Relaxed crystal structures

Ti18Nb12B36N (Amm2), no spin, relaxed in r2SCAN:
{"group": "Amm2", "cell": {"a": 6.563, "b": 9.257, "c": 22.697}, "sites": [["N", "2a", 0, 0, 0.1383], ["Ti", "2a", 0, 0, -0.0013], ["Ti", "2b", 0.5, 0, -0.0024], ["Ti", "4d", 0, 0.3348, -0.001], ["Ti", "4e", 0.5, 0.3335, -0.0004], ["Ti", "2a", 0, 0, 0.3881], ["Ti", "2b", 0.5, 0, 0.3883], ["Ti", "4d", 0, 0.3333, 0.3879], ["Ti", "4e", 0.5, 0.3329, 0.3874], ["Ti", "2a", 0, 0, 0.6123], ["Ti", "2b", 0.5, 0, 0.6131], ["Ti", "4d", 0, 0.3136, 0.6108], ["Ti", "4e", 0.5, 0.3337, 0.6126], ["B", "2a", 0, 0, 0.2742], ["B", "2b", 0.5, 0, 0.2737], ["B", "4d", 0, 0.3353, 0.2737], ["B", "4e", 0.5, 0.3331, 0.2721], ["B", "2a", 0, 0, 0.7291], ["B", "2b", 0.5, 0, 0.729], ["B", "4d", 0, 0.3287, 0.7333], ["B", "4e", 0.5, 0.3331, 0.729], ["Nb", "4c", 0.2469, 0, 0.1932], ["Nb", "8f", 0.2501, 0.3333, 0.1933], ["Nb", "4c", 0.2507, 0, 0.8079], ["Nb", "8f", 0.2506, 0.3333, 0.8081], ["B", "4c", 0.2668, 0, 0.0765], ["B", "8f", 0.2558, 0.3365, 0.0787], ["B", "4c", 0.2498, 0, 0.9202], ["B", "8f", 0.25, 0.3333, 0.9203], ["B", "4c", 0.2507, 0, 0.461], ["B", "8f", 0.2498, 0.3329, 0.4608], ["B", "4c", 0.252, 0, 0.5383], ["B", "8f", 0.2505, 0.3333, 0.5386]]}

Ti3Nb2B6 (Cmmm), relaxed in PBEsol:
{"group": "Cmmm", "cell": {"a": 3.063, "b": 22.432, "c": 3.248}, "sites": [["Ti", "2a", 0, 0, 0], ["Ti", "4i", 0, 0.3873, 0], ["Nb", "4j", 0, 0.1926, 0.5], ["B", "4i", 0, 0.2722, 0], ["B", "4j", 0, 0.08, 0.5], ["B", "4j", 0, 0.461, 0.5]]}
